Relaxed structures: R-3m KHoS2(10-14) on Cmc21 Si2N2O(110)

3 cells of KHoS2(10-14) on 4 of Si2N2O(110), with [12-3-1] along [001]; the film is strained by +2.4% and −4.4% in the plane and +0.4% along its normal. The learned potential PET-MAD placed the film on the substrate, for up to three pairs of terminations. DFT then relaxed up to 6 Å on each side of the interface, with the rest of the substrate held and the rest of the film rigid, and the same atoms of each slab alone.

The interface (21 Ho, 21 K, 64 N, 32 O, 42 S and 64 Si atoms), relaxed in r2SCAN+rVV10:
244
Lattice="-9.6977 0 0 -4.8488 -10.4348 0 0 0 50.4" pbc="T T F"
N -8.97 -8.176 6.571
N -4.121 -8.176 6.571
N -8.97 -2.959 6.571
N -4.121 -2.959 6.571
Si -12.316 -7.814 6.988
Si -7.467 -7.814 6.988
Si -7.467 -2.596 6.988
Si -2.618 -2.596 6.988
O -11.732 -6.332 7.098
O -6.883 -6.332 7.098
O -6.883 -1.114 7.098
O -2.034 -1.114 7.098
N -11.366 -8.973 7.73
N -6.517 -8.973 7.73
N -11.366 -3.756 7.73
N -6.517 -3.756 7.73
Si -9.67 -8.752 7.971
Si -4.821 -8.752 7.971
Si -9.67 -3.534 7.971
Si -4.821 -3.534 7.971
Si -12.12 -10.428 8.25
Si -7.272 -10.428 8.25
Si -7.272 -5.211 8.25
Si -2.423 -5.211 8.25
N -13.802 -10.245 8.539
N -8.953 -10.245 8.539
N -8.953 -5.028 8.539
N -4.104 -5.028 8.539
O -9.477 -7.665 9.206
O -4.628 -7.665 9.206
O -9.477 -2.448 9.206
O -4.628 -2.448 9.206
Si -9.701 -6.121 9.656
Si -4.852 -6.121 9.656
N -11.379 -5.725 9.715
N -6.53 -5.725 9.715
Si -9.701 -0.904 9.656
Si -4.852 -0.904 9.656
N -6.53 -0.508 9.715
N -1.681 -0.508 9.715
N -8.95 -5.929 11.195
N -4.102 -5.929 11.195
N -8.95 -0.711 11.195
N -4.102 -0.711 11.195
Si -12.126 -5.556 11.258
Si -7.278 -5.556 11.258
Si -7.278 -0.338 11.258
Si -2.429 -0.338 11.258
O -11.867 -9.261 11.789
O -7.019 -9.261 11.789
O -7.019 -4.044 11.789
O -2.17 -4.044 11.789
N -11.373 -6.66 12.349
N -6.524 -6.66 12.349
N -6.524 -1.443 12.349
N -1.675 -1.443 12.349
Si -9.699 -6.429 12.665
Si -4.85 -6.429 12.665
Si -9.699 -1.212 12.665
Si -4.85 -1.212 12.665
Si -12.123 -8.107 12.903
Si -7.274 -8.107 12.903
Si -7.274 -2.889 12.903
Si -2.425 -2.889 12.903
N -8.948 -7.876 13.219
N -4.1 -7.876 13.219
N -8.948 -2.659 13.219
N -4.1 -2.659 13.219
O -9.443 -5.275 13.78
O -4.594 -5.275 13.78
O -9.443 -0.058 13.78
O -4.594 -0.058 13.78
Si -9.699 -8.98 14.315
Si -4.85 -8.98 14.315
Si -9.699 -3.763 14.315
Si -4.85 -3.763 14.315
N -11.373 -8.594 14.38
N -6.524 -8.594 14.38
N -6.524 -3.377 14.38
N -1.675 -3.377 14.38
N -13.797 -8.83 15.857
N -8.948 -8.83 15.857
Si -12.123 -8.444 15.922
Si -7.274 -8.444 15.922
N -8.948 -3.612 15.857
N -4.1 -3.612 15.857
Si -7.274 -3.227 15.922
Si -2.425 -3.227 15.922
O -11.867 -6.931 16.457
O -7.019 -6.931 16.457
O -7.019 -1.714 16.457
O -2.17 -1.714 16.457
N -11.373 -9.548 17.018
N -6.524 -9.548 17.018
N -11.373 -4.33 17.018
N -6.524 -4.33 17.018
Si -9.699 -9.317 17.334
Si -4.85 -9.317 17.334
Si -9.699 -4.1 17.334
Si -4.85 -4.1 17.334
Si -12.123 -5.777 17.572
Si -7.274 -5.777 17.572
Si -7.274 -0.56 17.572
Si -2.425 -0.56 17.572
N -8.949 -5.547 17.888
N -4.1 -5.547 17.888
N -8.948 -0.329 17.888
N -4.1 -0.329 17.888
O -9.443 -8.163 18.448
O -4.594 -8.163 18.448
O -9.443 -2.946 18.448
O -4.594 -2.946 18.448
Si -4.855 -1.434 18.949
Si -9.705 -6.662 18.989
Si -4.854 -6.648 19.009
Si -9.694 -1.429 18.979
N -1.661 -1.052 19.027
N -6.52 -1.034 19.03
N -11.389 -6.314 19.052
N -6.534 -6.256 19.075
N -4.07 -1.297 20.445
N -8.945 -1.212 20.518
Si -2.431 -0.825 20.538
N -8.968 -6.545 20.559
N -4.123 -6.464 20.591
Si -12.119 -6.12 20.609
Si -7.284 -6.114 20.636
Si -7.268 -0.82 20.557
O -7.199 -9.687 20.911
O -11.963 -9.711 21.029
O -11.766 -4.565 20.987
O -7.019 -4.607 21.198
N -6.488 -1.939 21.608
N -1.649 -1.887 21.682
N -11.408 -7.196 21.784
N -6.568 -7.209 21.762
Si -4.805 -1.823 21.875
Si -9.718 -7.082 22.039
Si -9.664 -1.65 22.01
Si -4.892 -6.959 22.08
Si -2.352 -3.422 22.144
Si -7.347 -8.73 22.235
Si -12.167 -8.705 22.314
Si -7.15 -3.378 22.276
N -4.038 -3.286 22.353
N -8.851 -3.13 22.494
N -9.033 -8.499 22.704
N -4.139 -8.388 22.659
Si -9.829 -4.356 23.025
O -4.422 -0.719 22.99
O -9.268 -5.846 23.098
O -9.373 -0.567 23.209
O -4.616 -5.843 23.317
Si -9.855 -9.778 23.624
Si -5.055 -9.486 23.624
N -6.68 -9.383 23.583
Si -4.775 -4.208 23.584
N -11.283 -3.931 23.553
N -11.487 -9.434 23.673
N -6.347 -3.65 23.733
K -1.968 -1.34 24.918
K -8.051 -7.896 25.516
S -3.789 -3.815 25.488
S -4.677 -0.039 25.727
S -4.915 -8.963 25.805
Ho -12.03 -9.606 25.922
Ho -6.288 -2.93 25.9
S -11.455 -7.042 26.024
Ho -4.255 -6.368 26.029
K -10.007 -4.454 26.141
S -8.518 -1.683 26.198
S -6.877 -5.432 26.319
S -12.317 -9.739 28.749
S -4.279 -6.338 28.697
S -5.874 -2.802 28.671
K -4.325 -0.108 28.849
Ho -6.821 -5.34 28.948
K -2.788 -3.591 28.852
Ho -8.407 -1.821 28.903
Ho -5.176 -8.869 29.003
K -10.784 -7.096 28.965
S -7.688 -7.893 29.095
S -9.366 -4.36 29.137
S -1.273 -0.909 29.092
S -5.169 -8.801 31.662
S -6.785 -5.323 31.662
S -8.402 -1.845 31.662
K -11.771 -9.609 31.85
Ho -7.731 -7.869 31.85
K -3.69 -6.131 31.85
Ho -9.348 -4.391 31.85
K -5.306 -2.653 31.85
Ho -1.266 -0.912 31.85
S -8.678 -10.418 32.039
S -10.294 -6.94 32.039
S -2.212 -3.461 32.039
S -7.719 -7.812 34.596
S -9.335 -4.334 34.596
S -1.254 -0.856 34.596
Ho -8.665 -10.358 34.784
K -4.624 -8.62 34.784
Ho -10.281 -6.88 34.784
K -6.24 -5.142 34.784
Ho -2.2 -3.401 34.784
K -7.856 -1.663 34.784
S -11.228 -9.429 34.974
S -3.146 -5.95 34.974
S -4.763 -2.472 34.974
S -8.653 -10.301 37.531
S -10.269 -6.823 37.531
S -2.188 -3.344 37.531
Ho -11.215 -9.368 37.718
K -7.174 -7.631 37.718
Ho -3.134 -5.89 37.718
K -8.79 -4.152 37.718
Ho -4.75 -2.412 37.718
K -0.709 -0.674 37.718
S -4.08 -8.439 37.908
S -5.697 -4.961 37.908
S -7.313 -1.483 37.908
S -11.22 -9.374 40.51
S -3.138 -5.896 40.51
S -4.755 -2.418 40.51
K -8.161 -10.174 40.686
Ho -4.064 -8.415 40.687
S -6.66 -7.481 40.747
K -9.778 -6.696 40.686
Ho -5.68 -4.936 40.687
S -8.276 -4.003 40.747
K -1.696 -3.218 40.686
Ho -7.296 -1.458 40.687
S -9.892 -0.525 40.747
S -4.179 -8.457 43.443
Ho -6.771 -7.52 43.4
S -5.795 -4.978 43.443
Ho -8.388 -4.041 43.4
S -7.412 -1.5 43.443
Ho -0.306 -0.563 43.4
S -7.596 -10.001 43.795
K -10.729 -9.226 43.768
S -9.213 -6.523 43.795
K -12.345 -5.747 43.768
S -10.829 -3.044 43.795
K -4.264 -2.269 43.768

The strained slab of R-3m KHoS2(10-14) alone (21 Ho, 21 K and 42 S atoms), relaxed in r2SCAN+rVV10:
84
Lattice="-9.6977 0 0 -4.8488 -10.4348 0 0 0 32" pbc="T T F"
K -8.241 -8.016 7.007
S -11.403 -7.251 7.023
K -9.855 -4.54 7.015
S -3.321 -3.772 7.025
K -1.776 -1.059 7.009
S -4.938 -0.294 7.022
Ho -12.213 -9.729 7.43
S -5.087 -8.785 7.372
Ho -4.13 -6.25 7.431
S -6.702 -5.307 7.372
Ho -5.747 -2.772 7.431
S -8.319 -1.829 7.372
S -12.328 -9.768 10.049
S -4.246 -6.29 10.049
S -5.862 -2.811 10.049
Ho -5.213 -8.83 10.121
K -10.806 -7.071 10.123
Ho -6.828 -5.352 10.121
K -2.724 -3.594 10.123
Ho -8.445 -1.873 10.121
K -4.341 -0.114 10.121
S -7.736 -7.867 10.293
S -9.352 -4.389 10.293
S -1.271 -0.91 10.293
S -5.186 -8.803 12.88
S -6.802 -5.324 12.88
S -8.418 -1.846 12.88
K -11.788 -9.611 13.067
Ho -7.748 -7.87 13.067
K -3.706 -6.132 13.067
Ho -9.364 -4.392 13.067
K -5.323 -2.654 13.067
Ho -1.283 -0.914 13.067
S -8.694 -10.419 13.257
S -10.31 -6.941 13.257
S -2.229 -3.463 13.257
S -7.736 -7.813 15.814
S -9.352 -4.335 15.814
S -1.27 -0.857 15.814
Ho -8.682 -10.359 16.001
K -4.64 -8.621 16.001
Ho -10.298 -6.881 16.001
K -6.257 -5.143 16.001
Ho -2.217 -3.403 16.001
K -7.873 -1.665 16.001
S -11.244 -9.43 16.191
S -3.163 -5.952 16.191
S -4.779 -2.473 16.191
S -8.669 -10.302 18.748
S -10.286 -6.824 18.748
S -2.204 -3.346 18.748
Ho -11.232 -9.37 18.936
K -7.19 -7.632 18.936
Ho -3.15 -5.891 18.936
K -8.807 -4.154 18.936
Ho -4.767 -2.413 18.936
K -0.725 -0.675 18.936
S -4.097 -8.441 19.125
S -5.713 -4.962 19.125
S -7.329 -1.484 19.125
S -11.236 -9.376 21.728
S -3.155 -5.897 21.728
S -4.771 -2.419 21.728
K -8.178 -10.176 21.903
Ho -4.08 -8.416 21.904
K -9.794 -6.697 21.903
Ho -5.697 -4.938 21.904
K -1.713 -3.219 21.903
Ho -7.313 -1.459 21.904
S -6.676 -7.482 21.965
S -8.292 -4.004 21.965
S -9.909 -0.526 21.965
Ho -6.788 -7.521 24.618
Ho -8.404 -4.043 24.618
Ho -0.323 -0.564 24.618
S -4.196 -8.458 24.66
S -5.812 -4.98 24.66
S -7.428 -1.501 24.66
S -7.613 -10.002 25.012
K -10.745 -9.227 24.985
S -9.229 -6.524 25.012
K -12.362 -5.749 24.985
S -10.845 -3.046 25.012
K -4.28 -2.27 24.985
